Relaxed surfaces of Fe3Ge (P63/mmc)

Miller indices refer to the conventional cell with roughly a = 5.2 Å, c = 4.2 Å. A slab's termination, or an adsorbate's site, needn't be the most stable one. Unless it was free, the lattice is the bulk crystal's, which may come from another functional.

A (20-21) slab (36 Fe and 12 Ge atoms, net moment 95.9 μB), relaxed in r2SCAN:
48
Lattice="5.1746 0 0 2.5873 9.576 0 0 0 24.4641" pbc="T T F"
Ge 2.574 0.409 6.98
Fe 5.148 0.117 7.118
Fe 1.512 5.001 7.167
Ge 2.683 7.202 7.177
Fe 4.237 5.074 7.292
Fe 5.272 7.422 7.374
Fe 3.904 2.407 7.629
Fe 1.312 2.505 7.569
Fe 3.937 8.741 9.013
Fe 6.48 8.768 9.024
Ge 2.692 3.967 9.128
Fe 5.296 3.973 9.14
Fe 6.372 6.226 9.284
Fe 3.857 6.266 9.354
Ge 5.236 1.356 9.478
Fe 2.634 1.3 9.585
Ge 2.58 7.731 11.005
Fe 5.173 7.807 10.977
Fe 3.9 2.887 11.117
Fe 1.398 2.902 11.152
Fe 2.553 5.142 11.418
Ge 5.151 5.186 11.356
Fe 1.332 0.342 11.465
Fe 3.879 0.332 11.465
Fe 2.622 1.882 13.046
Fe 3.843 6.682 12.999
Fe 6.47 6.692 12.999
Ge 5.199 1.838 13.108
Fe 1.274 4.137 13.348
Fe 3.777 4.122 13.312
Fe 2.589 8.793 13.487
Ge 5.182 8.869 13.459
Fe 2.54 5.724 14.879
Ge 5.113 5.668 14.987
Fe 1.318 0.757 15.11
Fe 3.977 0.798 15.18
Ge 2.482 3.057 15.336
Fe 5.053 3.051 15.324
Fe 6.457 7.832 15.44
Fe 3.825 7.858 15.451
Fe 1.27 4.617 16.835
Fe 3.863 4.518 16.895
Fe 2.49 9.178 17.09
Fe 0.937 1.95 17.172
Fe 3.663 2.023 17.297
Fe 5.202 6.907 17.346
Ge 5.079 9.398 17.288
Ge 2.6 6.615 17.484

A (10-13) slab (48 Fe and 16 Ge atoms, net moment 126.4 μB), relaxed in r2SCAN:
64
Lattice="5.1746 0 0 2.5873 14.0943 0 0 0 25.1273" pbc="T T F"
Ge 2.587 11.764 7.095
Fe 5.175 11.884 7.364
Fe 3.881 9.758 7.91
Fe 6.468 9.758 7.91
Fe 1.228 2.126 8.111
Fe 3.947 2.126 8.111
Ge 5.175 7.632 8.226
Fe 2.587 14.014 8.447
Ge 2.587 0.052 8.466
Fe 2.587 7.702 8.604
Fe 1.27 5.651 9.125
Fe 3.905 5.651 9.125
Fe 3.896 12.049 9.37
Fe 6.453 12.049 9.37
Ge 2.587 3.607 9.638
Fe 5.175 3.53 9.783
Fe 5.175 10.027 9.988
Ge 2.587 9.953 10.077
Fe 1.269 1.435 10.372
Fe 3.905 1.435 10.372
Fe 3.87 7.835 10.691
Fe 6.48 7.835 10.691
Ge 2.587 13.433 11.081
Fe 5.175 13.355 11.098
Fe 2.587 5.802 11.249
Ge 5.175 5.709 11.392
Fe 3.931 11.332 11.829
Fe 6.418 11.332 11.829
Fe 1.258 3.546 11.951
Fe 3.917 3.546 11.951
Fe 2.587 9.097 12.517
Ge 5.175 9.189 12.502
Ge 2.587 1.437 12.625
Fe 5.175 1.529 12.611
Fe 1.329 7.08 13.176
Fe 3.845 7.08 13.176
Fe 3.931 13.388 13.298
Fe 6.418 13.388 13.298
Ge 2.587 4.917 13.736
Fe 5.175 4.825 13.878
Ge 2.587 11.288 14.046
Fe 5.175 11.365 14.03
Fe 1.282 2.791 14.436
Fe 3.892 2.791 14.436
Fe 3.857 9.192 14.755
Fe 6.493 9.192 14.755
Fe 2.587 0.6 15.14
Ge 5.175 0.673 15.05
Fe 2.587 7.097 15.345
Ge 5.175 7.019 15.49
Fe 3.896 12.672 15.758
Fe 6.453 12.672 15.758
Fe 1.318 4.975 16.003
Fe 3.857 4.975 16.003
Fe 5.175 2.924 16.523
Ge 5.175 10.574 16.661
Fe 2.587 10.706 16.68
Ge 2.587 2.995 16.901
Fe 3.815 8.5 17.017
Fe 6.534 8.5 17.017
Fe 1.294 0.868 17.217
Fe 3.881 0.868 17.217
Fe 5.175 12.837 17.763
Ge 2.587 12.956 18.033

A (30-31) slab (48 Fe and 16 Ge atoms, net moment 125.7 μB), relaxed in r2SCAN:
64
Lattice="5.1746 0 0 2.5873 13.4619 0 0 0 24.7044" pbc="T T F"
Ge 5.175 2 7.045
Fe 3.929 13.2 7.19
Fe 6.42 13.2 7.19
Fe 2.587 1.948 7.302
Ge 2.587 8.626 7.666
Fe 5.175 8.398 7.86
Fe 3.871 10.757 7.934
Fe 6.478 10.757 7.934
Ge 5.175 5.968 8.316
Fe 2.587 6.17 8.448
Fe 1.341 3.821 8.457
Fe 3.833 3.821 8.457
Fe 1.317 1.296 9.215
Fe 3.857 1.296 9.215
Ge 2.587 12.506 9.239
Fe 5.175 12.522 9.177
Fe 3.85 7.734 9.886
Fe 6.499 7.734 9.886
Fe 2.587 9.936 10.047
Ge 5.175 9.965 9.952
Fe 2.587 3.034 10.519
Fe 1.345 5.265 10.503
Fe 3.83 5.265 10.503
Ge 5.175 3.041 10.564
Ge 2.587 0.513 11.302
Fe 3.843 11.719 11.331
Fe 6.506 11.719 11.331
Fe 5.175 0.506 11.378
Fe 2.587 7.01 11.945
Ge 5.175 6.951 11.994
Fe 3.858 9.205 12.033
Fe 6.491 9.205 12.033
Fe 1.271 2.28 12.672
Fe 3.903 2.28 12.672
Ge 2.587 4.533 12.711
Fe 5.175 4.475 12.76
Fe 2.587 10.978 13.326
Ge 5.175 10.972 13.402
Fe 3.843 13.227 13.373
Fe 6.506 13.227 13.373
Ge 2.587 8.444 14.141
Fe 1.243 6.22 14.201
Fe 3.932 6.22 14.201
Fe 5.175 8.45 14.186
Fe 5.175 1.549 14.657
Ge 2.587 1.52 14.753
Fe 1.263 3.75 14.818
Fe 3.912 3.75 14.818
Fe 3.905 10.189 15.489
Fe 6.445 10.189 15.489
Ge 2.587 12.441 15.465
Fe 5.175 12.425 15.528
Fe 3.929 7.663 16.247
Fe 6.421 7.663 16.247
Fe 5.175 5.314 16.257
Ge 2.587 5.516 16.388
Fe 1.284 0.727 16.771
Fe 3.891 0.727 16.771
Fe 2.587 3.087 16.845
Ge 5.175 2.859 17.039
Fe 5.175 9.537 17.403
Fe 3.929 11.747 17.514
Fe 6.42 11.747 17.514
Ge 2.587 9.485 17.659

A (30-32) slab (54 Fe and 18 Ge atoms, net moment 144.5 μB), relaxed in r2SCAN:
72
Lattice="5.1746 0 0 0 15.5393 0 0 0 25.0794" pbc="T T F"
Fe 1.355 14.392 7.187
Fe 3.82 14.392 7.187
Ge 0 0.948 7.422
Ge 2.587 3.659 7.565
Fe 2.587 1.089 7.655
Fe 0 3.398 7.674
Fe 1.232 8.131 8.444
Fe 3.943 8.131 8.444
Fe 1.297 5.558 8.488
Fe 3.878 5.558 8.488
Ge 2.587 10.28 8.666
Fe 2.587 12.811 8.741
Ge 0 12.935 8.712
Fe 0 10.377 8.892
Fe 1.31 2.209 9.437
Fe 3.864 2.209 9.437
Fe 1.324 15.177 9.403
Fe 3.851 15.177 9.403
Ge 0 4.27 10.229
Fe 0 6.892 10.19
Ge 2.587 6.862 10.206
Fe 2.587 4.19 10.316
Fe 1.256 11.638 10.615
Fe 3.919 11.638 10.615
Fe 1.254 9.072 10.701
Fe 3.92 9.072 10.701
Ge 0 0.921 11.238
Fe 2.587 1.011 11.213
Ge 2.587 13.831 11.186
Fe 0 13.791 11.278
Fe 1.31 3.003 12.057
Fe 3.864 3.003 12.057
Fe 1.33 5.574 12.058
Fe 3.844 5.574 12.058
Fe 0 10.447 12.427
Ge 2.587 10.377 12.475
Ge 0 7.778 12.604
Fe 2.587 7.707 12.652
Fe 1.257 12.581 13.022
Fe 3.918 12.581 13.022
Fe 1.277 15.152 13.023
Fe 3.898 15.152 13.023
Ge 2.587 1.694 13.842
Fe 2.587 4.364 13.801
Fe 0 1.604 13.866
Ge 0 4.324 13.894
Fe 1.333 9.083 14.378
Fe 3.842 9.083 14.378
Fe 1.331 6.517 14.465
Fe 3.843 6.517 14.465
Fe 0 13.965 14.763
Ge 0 11.293 14.873
Fe 2.587 11.262 14.889
Ge 2.587 13.885 14.851
Fe 1.277 0.407 15.643
Fe 3.898 0.407 15.643
Fe 1.263 2.978 15.677
Fe 3.911 2.978 15.677
Fe 2.587 7.778 16.188
Fe 0 5.343 16.339
Ge 2.587 5.22 16.368
Ge 0 7.875 16.413
Fe 1.355 10.024 16.635
Fe 3.819 10.024 16.635
Fe 1.291 12.597 16.591
Fe 3.884 12.597 16.591
Fe 0 1.527 17.425
Fe 2.587 14.757 17.405
Ge 0 14.496 17.514
Ge 2.587 1.667 17.657
Fe 1.233 3.763 17.892
Fe 3.942 3.763 17.892

A (30-32) slab (54 Fe and 18 Ge atoms, net moment 143.4 μB), relaxed in r2SCAN with the first 31 atoms held:
72
Lattice="5.1746 0 0 0 15.5393 0 0 0 24.577" pbc="T T F"
Fe 1.248 5.633 10.142
Fe 3.927 5.633 10.142
Fe 1.248 8.193 10.185
Fe 3.927 8.193 10.185
Fe 2.587 12.988 10.731
Fe 0 10.337 10.817
Ge 2.587 10.367 10.774
Ge 0 12.957 10.774
Fe 1.339 2.152 11.406
Fe 3.835 2.152 11.406
Fe 1.339 15.131 11.363
Fe 3.835 15.131 11.363
Ge 0 4.326 11.994
Fe 2.587 4.295 12.037
Fe 0 6.946 11.951
Ge 2.587 6.916 11.994
Fe 1.248 9.09 12.583
Fe 3.927 9.09 12.583
Fe 1.248 11.65 12.626
Fe 3.927 11.65 12.626
Ge 0 0.874 13.214
Fe 2.587 0.905 13.171
Ge 2.587 13.824 13.214
Fe 0 13.793 13.258
Fe 1.339 3.049 13.803
Fe 3.835 3.049 13.803
Fe 1.339 5.608 13.846
Fe 3.835 5.608 13.846
Ge 0 7.782 14.435
Fe 0 10.403 14.392
Ge 2.587 10.372 14.435
Ge 2.587 0.14 7.016
Ge 0 12.9 7.146
Fe 0 15.406 7.179
Fe 2.587 13.119 7.299
Fe 1.303 2.162 7.797
Fe 3.872 2.162 7.797
Fe 1.231 4.755 7.853
Fe 3.944 4.755 7.853
Ge 2.587 6.871 8.162
Ge 0 9.568 8.269
Fe 0 7.028 8.374
Fe 2.587 9.334 8.373
Fe 1.317 11.61 8.899
Fe 3.858 11.61 8.899
Fe 1.321 14.274 8.976
Fe 3.854 14.274 8.976
Fe 0 3.464 9.542
Fe 2.587 0.835 9.628
Ge 0 0.869 9.57
Ge 2.587 3.458 9.574
Fe 2.587 7.765 14.448
Fe 1.256 12.516 15.06
Fe 3.919 12.516 15.06
Fe 1.246 15.035 15.083
Fe 3.929 15.035 15.083
Fe 0 1.717 15.646
Ge 2.587 1.655 15.573
Fe 2.587 4.364 15.645
Ge 0 4.401 15.834
Fe 1.359 6.526 16.187
Fe 3.815 6.526 16.187
Fe 1.298 9.066 16.206
Fe 3.877 9.066 16.206
Fe 2.587 11.337 16.84
Fe 0 13.623 16.885
Ge 0 11.059 16.994
Ge 2.587 13.793 17.085
Fe 1.308 2.868 17.339
Fe 3.866 2.868 17.339
Fe 1.236 0.364 17.351
Fe 3.939 0.364 17.351

A (31-40) slab (54 Fe and 18 Ge atoms, net moment 140.6 μB), relaxed in r2SCAN:
72
Lattice="4.2314 0 0 0 18.6574 0 0 0 26.881" pbc="T T F"
Fe 3.174 15.632 7.095
Ge 3.174 18.151 7.502
Fe 1.058 14.454 7.8
Fe 1.058 16.784 8.053
Fe 3.174 1.877 8.381
Fe 1.058 0.566 8.682
Ge 3.174 4.386 8.875
Fe 3.174 13.737 8.89
Ge 1.058 12.359 9.206
Fe 1.058 2.939 9.288
Fe 3.174 16.136 9.395
Fe 1.058 5.398 9.901
Fe 3.174 6.738 9.873
Fe 3.174 0.073 10.036
Ge 3.174 9.228 10.078
Fe 1.058 14.892 10.122
Fe 1.058 7.889 10.536
Ge 1.058 17.333 10.523
Fe 3.174 11.776 10.634
Fe 3.174 2.475 10.696
Fe 1.058 10.447 10.971
Fe 1.058 1.134 11.106
Fe 3.174 4.975 11.449
Ge 3.174 14.303 11.387
Ge 1.058 3.576 11.804
Fe 1.058 12.797 11.785
Fe 3.174 16.809 11.939
Fe 1.058 6.126 12.248
Fe 3.174 7.5 12.161
Fe 3.174 10.179 12.514
Ge 3.174 0.727 12.582
Fe 1.058 15.565 12.581
Ge 1.058 8.695 12.96
Fe 1.058 17.969 13.026
Fe 3.174 12.539 13.204
Fe 3.174 3.203 13.314
Fe 1.058 11.149 13.567
Fe 1.058 1.813 13.677
Ge 3.174 5.657 13.921
Fe 3.174 15.041 13.855
Ge 1.058 13.625 14.299
Fe 3.174 17.444 14.3
Fe 1.058 4.172 14.367
Fe 3.174 8.225 14.633
Fe 1.058 6.852 14.72
Fe 1.058 16.201 14.942
Fe 3.174 1.554 15.096
Ge 3.174 10.776 15.077
Fe 1.058 9.376 15.432
Ge 1.058 0.049 15.494
Fe 3.174 13.218 15.775
Fe 3.174 3.905 15.91
Fe 1.058 2.576 16.247
Fe 1.058 11.877 16.185
Fe 3.174 6.462 16.345
Ge 3.174 15.677 16.358
Ge 1.058 5.124 16.803
Fe 1.058 14.279 16.845
Fe 3.174 18.117 16.759
Fe 1.058 7.614 17.008
Fe 3.174 8.954 16.98
Fe 1.058 16.874 17.486
Fe 3.174 11.413 17.593
Ge 3.174 1.993 17.675
Fe 1.058 0.615 17.991
Ge 1.058 9.966 18.006
Fe 3.174 13.786 18.199
Fe 1.058 12.475 18.5
Fe 3.174 16.225 18.828
Fe 3.174 18.555 19.081
Ge 1.058 14.858 19.379
Fe 1.058 17.377 19.786

A (10-11) slab (24 Fe and 8 Ge atoms, net moment 64.1 μB), relaxed in r2SCAN:
32
Lattice="5.1746 0 0 2.5873 6.1634 0 0 0 25.8975" pbc="T T F"
Fe 3.931 4.192 7.27
Fe 6.418 4.192 7.27
Ge 5.175 0.038 7.895
Fe 2.587 0.048 8.156
Fe 5.175 2.414 8.532
Ge 2.587 2.529 8.537
Fe 3.911 4.54 9.62
Fe 6.438 4.54 9.62
Fe 1.332 0.883 10.122
Fe 3.843 0.883 10.122
Ge 5.175 2.889 11.141
Fe 2.587 2.815 11.224
Fe 5.175 5.525 11.642
Ge 2.587 5.457 11.651
Fe 1.327 1.289 12.704
Fe 3.848 1.289 12.704
Fe 3.848 3.815 13.193
Fe 6.502 3.815 13.193
Ge 5.175 5.81 14.246
Fe 2.587 5.742 14.256
Fe 2.587 2.288 14.674
Ge 5.175 2.214 14.757
Fe 3.843 4.22 15.775
Fe 6.507 4.22 15.775
Fe 1.263 0.563 16.277
Fe 3.911 0.563 16.277
Ge 2.587 2.574 17.361
Fe 5.175 2.689 17.366
Fe 2.587 5.055 17.741
Ge 5.175 5.065 18.002
Fe 1.244 0.911 18.627
Fe 3.931 0.911 18.627

A (21-32) slab (48 Fe and 16 Ge atoms, net moment 128.1 μB), relaxed in r2SCAN with the first 25 atoms held:
64
Lattice="6.6844 0 0 1.3273 11.1018 0 0 0 24.6713" pbc="T T F"
Ge 4 3.143 10.337
Fe 1.624 4.234 10.518
Fe 5.7 9.819 10.565
Fe 3.034 0.847 11.037
Fe 6.969 6.364 10.99
Ge 0.658 1.937 11.218
Fe 4.664 7.446 11.249
Fe 6.003 4.152 11.628
Ge 3.324 9.661 11.659
Fe 7.633 10.751 11.84
Fe 3.697 5.234 11.887
Fe 4.966 1.779 12.312
Fe 2.358 7.364 12.359
Ge 6.667 8.455 12.54
Fe 2.661 2.861 12.572
Ge 1.321 5.076 12.981
Fe 5.327 10.67 12.95
Fe 1.695 0.65 13.209
Fe 5.63 6.167 13.163
Fe 4.29 8.297 13.635
Fe 0.355 2.78 13.681
Ge 4.664 3.87 13.863
Fe 1.985 9.379 13.894
Ge 6.003 0.492 14.303
Fe 3.324 6.085 14.272
Fe 0.811 3.491 7.249
Ge 5.222 4.559 7.251
Ge 6.691 1.158 7.626
Fe 2.533 10.037 7.595
Fe 3.931 6.705 7.79
Fe 4.469 2.238 7.976
Fe 1.662 7.768 7.954
Fe 2.952 4.431 8.317
Fe 6.918 10.087 8.417
Ge 3.297 0.036 8.534
Fe 7.281 5.5 8.611
Fe 2.022 2.179 8.949
Ge 5.999 7.731 8.889
Fe 3.746 8.758 9.211
Fe 6.329 3.261 9.283
Fe 5.013 5.447 9.735
Fe 2.33 11.031 9.714
Fe 5.337 0.923 9.932
Ge 2.633 6.486 9.915
Fe 1.368 8.765 10.212
Fe 3.622 1.564 14.483
Fe 1.013 7.171 14.534
Fe 2.298 3.689 14.908
Fe 6.316 9.275 14.938
Fe 6.687 4.821 15.148
Ge 3.927 10.404 15.322
Fe 1.295 1.472 15.615
Ge 5.262 6.93 15.739
Fe 2.966 8.054 15.795
Fe 5.723 2.684 15.965
Fe 1.502 10.1 16.25
Fe 4.146 4.636 16.303
Fe 4.704 0.335 16.442
Ge 2.02 5.842 16.664
Fe 7.311 7.89 16.846
Ge 3.399 2.359 17.001
Fe 1.203 3.519 17.011
Fe 5.203 9.132 17.001
Fe 6.295 5.349 17.39

A (10-12) slab (36 Fe and 12 Ge atoms, net moment 95.2 μB), relaxed in r2SCAN:
48
Lattice="5.1746 0 0 0 9.9114 0 0 0 24.9814" pbc="T T F"
Ge 0 8.356 7.063
Fe 2.587 8.482 7.335
Fe 1.222 2.875 7.575
Fe 3.952 2.875 7.575
Fe 1.276 6.43 8.047
Fe 3.898 6.43 8.047
Fe 0 0.739 8.205
Ge 2.587 0.882 8.233
Ge 2.587 4.495 8.929
Fe 0 4.464 9.035
Fe 1.314 8.788 9.345
Fe 3.861 8.788 9.345
Fe 1.265 2.452 9.921
Fe 3.909 2.452 9.921
Fe 2.587 6.816 10.157
Ge 0 6.776 10.284
Fe 2.587 0.391 10.929
Ge 0 0.456 10.899
Fe 1.257 4.711 11.215
Fe 3.918 4.711 11.215
Fe 1.345 8.362 11.858
Fe 3.83 8.362 11.858
Fe 0 2.795 12.138
Ge 2.587 2.716 12.191
Fe 0 6.237 12.843
Ge 2.587 6.316 12.79
Fe 1.345 0.67 13.123
Fe 3.83 0.67 13.123
Fe 1.257 4.321 13.766
Fe 3.918 4.321 13.766
Ge 0 8.577 14.083
Fe 2.587 8.641 14.053
Ge 0 2.257 14.697
Fe 2.587 2.216 14.824
Fe 1.265 6.58 15.06
Fe 3.909 6.58 15.06
Fe 1.314 0.245 15.636
Fe 3.861 0.245 15.636
Fe 0 4.568 15.946
Ge 2.587 4.537 16.052
Ge 2.587 8.15 16.748
Fe 0 8.293 16.776
Fe 1.276 2.602 16.935
Fe 3.898 2.602 16.935
Fe 1.222 6.158 17.406
Fe 3.952 6.158 17.406
Fe 2.587 0.551 17.647
Ge 0 0.677 17.918
